Relaxed structures from a DFT study of interstitial F in amorphous In-Ga-Zn oxide (In:Ga:Zn = 4:1:1)

They can include metastable forms and reference structures, such as a clean host or a free molecule. Learned potentials proposed many of the starting structures, and made any amorphous part.

A periodic cell (FGa12In48O102Zn12, charge -1), relaxed in r2SCAN:
175
Lattice="13.2307 0 0 0 13.2307 0 0 0 13.2307" pbc="T T T"
O 5.912 7.155 0.069
Ga 2.555 10.03 0.118
O 10.978 4.667 0.214
In 8.064 0.345 0.281
O 0.763 9.667 0.276
O 6.354 12.415 0.317
F 2.408 6.362 0.408
In 7.235 8.763 0.422
Ga 10.918 2.895 0.492
O 3.438 2.107 0.602
In 9.391 5.987 0.65
Ga 12.656 8.314 0.849
In 4.461 5.938 1.037
In 12.897 11.339 0.958
In 7.095 3.735 1.143
O 11.465 9.762 1.132
O 8.668 10.116 1.15
O 1.048 12.962 1.235
O 11.09 7.106 1.431
O 11.391 12.81 1.389
In 1.895 3.472 1.465
Zn 5.131 11.649 1.625
O 3.711 12.954 1.591
O 3.339 10.382 1.717
O 0.303 5.057 1.918
O 8.299 7.432 1.945
Ga 4.52 1.298 1.998
O 6.125 9.912 2.043
In 12.778 1.078 2.103
O 8.796 4.397 2.098
O 6.224 2.054 2.171
O 11.096 2.421 2.264
O 3.272 4.704 2.318
In 9.971 8.775 2.321
Zn 1.858 6.404 2.379
O 0.376 7.733 2.403
O 8.431 13.111 2.414
O 6.024 5.186 2.52
Zn 2.246 11.806 2.622
O 3.631 7.237 2.817
In 7.622 11.105 2.908
O 0.921 2.384 2.999
In 4.485 9.078 2.978
O 0.379 10.857 3.079
In 12.083 6.24 3.174
In 10.343 12.456 3.155
O 5.868 12.646 3.31
O 3.831 2.13 3.455
In 7.351 6.512 3.539
In 10.031 3.554 3.664
In 4.799 3.95 3.732
O 9.611 10.497 3.652
In 7.16 1.082 3.906
O 11.354 8.234 3.897
O 12.099 0.148 3.992
In 0.053 9.054 4.026
O 10.456 5.47 4.229
O 1.908 12.693 4.285
O 5.863 7.91 4.363
O 3.788 10.351 4.441
In 2.345 1.385 4.57
Zn 0.1 3.598 4.62
O 8.623 2.419 4.669
O 0.162 5.559 4.747
Zn 4.23 6.907 4.808
O 8.593 7.87 4.888
O 6.032 2.714 5.041
O 6.944 10.809 5
In 0.127 11.957 4.976
In 5.078 11.935 5.139
O 9.579 12.946 5.071
O 4.01 5.111 5.19
O 7.612 5.266 5.162
O 1.463 8.082 5.234
O 11.558 2.933 5.334
In 10.328 9.268 5.442
O 12.255 10.223 5.648
O 1.255 2.565 5.748
In 11.134 0.894 5.79
Ga 7.617 3.548 5.812
In 7.068 8.912 5.844
O 6.678 0.149 5.96
O 3.839 0.324 5.961
In 9.376 6.153 6.016
Ga 0.886 6.534 6.13
In 2.884 9.448 6.106
In 8.268 12.056 6.363
O 3.837 7.695 6.622
O 1.489 10.928 6.64
O 10.664 7.601 6.71
In 5.32 1.661 6.768
O 8.88 10.06 6.764
O 12.535 12.846 6.795
O 9.37 4.245 6.978
Zn 3.658 4.846 6.984
O 4.398 10.917 6.967
O 1.643 5.132 7.192
In 2.769 12.392 7.386
O 3.837 2.976 7.539
In 11.223 3.416 7.467
Zn 12.872 10.802 7.541
O 10.231 1.528 7.576
O 6.937 3.386 7.557
In 1.667 2.858 7.718
O 0.326 7.252 7.784
O 6.405 8.716 7.845
O 8.169 6.297 8.055
O 12.858 2.423 8.33
O 1.95 0.835 8.355
In 11.667 7.747 8.434
O 8.919 12.262 8.399
O 12.051 5.169 8.498
In 4.736 7.363 8.471
Ga 8.179 4.484 8.562
Zn 9.554 10.393 8.616
In 12.998 0.415 8.749
O 4.344 5.378 8.728
O 11.511 9.87 8.691
O 5.354 1.095 8.806
Ga 0.694 5.573 8.793
In 5.115 10.572 8.861
Zn 5.382 3.49 8.99
Ga 7.632 7.769 8.968
Ga 9.743 0.584 9.065
O 0.349 11.74 9.244
O 3.443 11.954 9.374
Zn 6.89 0.206 9.529
O 1.488 3.847 9.601
O 8.882 8.879 9.644
O 4.108 8.95 9.658
O 9.638 4.049 9.803
In 3.47 0.956 9.894
O 8.354 1.29 10.04
O 6.335 11.687 10.042
O 11.279 0.367 10.072
O 6.956 4.157 10.108
Ga 11.122 5.084 10.14
O 1.606 6.372 10.192
O 10.894 6.94 10.24
O 6.37 7.217 10.194
Zn 2.049 11.025 10.318
O 4.128 3.008 10.541
In 3.087 4.879 10.529
O 0.895 9.515 10.489
In 12.357 10.601 10.611
Ga 9.814 8.207 11.124
O 1.684 1.062 11.219
O 12.373 4.349 11.206
In 0.496 2.759 11.279
In 8.432 2.994 11.315
In 4.875 8.176 11.541
O 4.318 6.095 11.569
In 1.398 7.866 11.559
O 10.758 9.682 11.58
O 4.426 0.448 11.733
In 6.419 5.594 11.651
In 5.326 11.741 11.891
In 11.162 0.281 12.232
O 2.973 11.441 12.193
O 12.513 11.935 12.182
O 5.945 9.784 12.264
In 4.966 2.413 12.352
O 8.783 7.595 12.48
O 3.091 8.561 12.465
O 9.409 12.399 12.48
O 8.112 4.748 12.63
O 12.98 7.236 12.614
O 7.026 2.068 12.719
O 1.438 3.969 12.706
O 9.676 1.921 12.765
In 2.525 0.206 12.994
O 12.424 1.913 13.03
In 12.969 5.238 13.099
Zn 9.998 10.672 13.056
O 5.409 4.287 13.19

A periodic cell (FGa12In48O102Zn12, charge -1), relaxed in HSE06:
175
Lattice="13.2307 0 0 0 13.2307 0 0 0 13.2307" pbc="T T T"
O 5.893 7.153 0.076
Ga 2.56 10.028 0.114
O 10.971 4.66 0.191
In 8.048 0.345 0.286
O 0.771 9.695 0.304
O 6.347 12.413 0.313
F 2.5 6.362 0.438
In 7.226 8.748 0.419
Ga 10.902 2.888 0.481
O 3.443 2.124 0.607
In 9.391 5.974 0.65
Ga 12.68 8.326 0.856
In 12.883 11.347 0.95
In 7.094 3.724 1.133
In 4.504 5.923 1.096
O 11.47 9.754 1.122
O 8.663 10.085 1.138
O 1.036 12.966 1.218
O 11.1 7.094 1.427
O 11.394 12.802 1.416
In 1.898 3.496 1.512
Zn 5.132 11.669 1.645
O 3.709 12.977 1.606
O 3.35 10.389 1.711
O 0.312 5.092 1.943
Ga 4.509 1.326 1.999
O 8.818 4.343 2.049
O 8.307 7.409 1.954
In 12.767 1.071 2.11
O 6.132 9.913 2.05
O 6.222 2.05 2.178
O 11.116 2.434 2.252
In 9.978 8.766 2.294
O 3.294 4.701 2.355
Zn 1.87 6.44 2.369
O 0.377 7.754 2.417
O 8.424 13.094 2.413
O 6.049 5.171 2.54
Zn 2.226 11.815 2.612
O 3.643 7.258 2.848
In 7.625 11.089 2.911
O 0.918 2.37 2.99
In 4.493 9.095 2.98
O 0.371 10.859 3.088
In 12.089 6.25 3.179
In 10.332 12.446 3.158
O 5.885 12.626 3.331
O 3.836 2.137 3.473
In 10.022 3.543 3.641
In 7.348 6.527 3.557
O 9.604 10.488 3.631
In 4.818 3.942 3.752
In 7.154 1.072 3.904
O 11.346 8.241 3.883
O 12.082 0.141 3.996
In 0.037 9.065 4.03
O 10.476 5.441 4.215
O 1.877 12.71 4.279
O 5.885 7.924 4.361
O 3.806 10.351 4.453
In 2.335 1.387 4.553
O 8.619 2.414 4.647
Zn 0.095 3.613 4.658
O 0.14 5.58 4.775
Zn 4.241 6.932 4.822
O 8.598 7.853 4.904
O 6.952 10.801 5.01
In 0.112 11.958 4.968
O 6.042 2.693 5.051
O 7.659 5.242 5.134
O 9.578 12.939 5.071
O 4.136 5.131 5.217
In 5.093 11.925 5.154
O 11.564 2.909 5.338
O 1.421 8.114 5.269
In 10.326 9.254 5.43
O 12.241 10.231 5.637
O 1.33 2.622 5.737
In 11.126 0.882 5.787
Ga 7.626 3.536 5.809
In 7.087 8.909 5.841
O 6.675 0.136 5.963
O 3.835 0.309 5.955
In 9.398 6.13 6.003
In 2.87 9.47 6.098
Ga 0.859 6.556 6.153
In 8.27 12.051 6.353
O 3.823 7.733 6.616
O 1.491 10.947 6.646
O 10.666 7.589 6.697
O 8.899 10.066 6.743
In 5.304 1.645 6.755
O 12.533 12.847 6.786
O 9.394 4.238 6.979
Zn 3.638 4.831 6.966
O 4.391 10.928 6.981
O 1.642 5.152 7.199
In 2.765 12.405 7.386
O 3.841 2.972 7.538
In 11.232 3.399 7.453
Zn 12.863 10.813 7.536
O 10.245 1.517 7.574
O 6.965 3.379 7.554
In 1.674 2.845 7.724
O 0.278 7.235 7.808
O 6.426 8.67 7.817
O 8.195 6.277 8.057
O 12.873 2.406 8.281
O 1.952 0.834 8.369
In 4.756 7.379 8.437
In 11.63 7.753 8.433
O 8.901 12.262 8.386
O 12.049 5.124 8.503
Ga 8.198 4.474 8.563
Zn 9.542 10.384 8.605
In 12.974 0.419 8.735
O 4.377 5.4 8.681
O 11.507 9.868 8.687
O 5.34 1.094 8.792
Ga 0.676 5.557 8.796
In 5.062 10.594 8.88
Zn 5.41 3.464 8.973
Ga 7.637 7.741 8.96
Ga 9.723 0.584 9.055
O 0.312 11.758 9.259
O 3.411 11.963 9.373
Zn 6.873 0.205 9.529
O 1.5 3.84 9.604
O 4.138 8.933 9.645
O 8.892 8.851 9.624
O 9.635 4.047 9.827
In 3.468 0.963 9.905
O 8.342 1.287 10.038
O 6.292 11.691 10.05
O 11.261 0.375 10.057
O 6.961 4.149 10.107
Ga 11.129 5.068 10.144
O 1.616 6.365 10.171
O 10.898 6.931 10.235
O 6.392 7.218 10.204
Zn 2.006 11.072 10.346
In 3.135 4.903 10.425
O 4.138 3.016 10.534
O 0.871 9.539 10.507
In 12.33 10.597 10.608
Ga 9.805 8.192 11.119
O 1.704 1.091 11.248
O 12.405 4.372 11.206
In 0.518 2.781 11.322
In 8.415 2.991 11.318
O 4.34 6.09 11.508
In 1.392 7.867 11.509
In 4.871 8.162 11.539
In 6.415 5.59 11.642
O 10.732 9.679 11.559
O 4.429 0.458 11.735
In 5.319 11.737 11.906
In 11.139 0.289 12.207
O 2.973 11.458 12.207
O 12.451 11.919 12.183
O 5.922 9.773 12.274
In 4.952 2.431 12.351
O 3.069 8.58 12.412
O 8.791 7.587 12.489
O 9.401 12.415 12.501
O 8.094 4.751 12.625
O 13.039 7.234 12.643
O 7.007 2.067 12.724
O 9.647 1.926 12.768
O 1.378 3.953 12.793
In 2.537 0.22 13.009
O 12.384 1.897 12.992
Zn 9.987 10.673 13.043
In 12.949 5.245 13.128
O 5.409 4.293 13.2
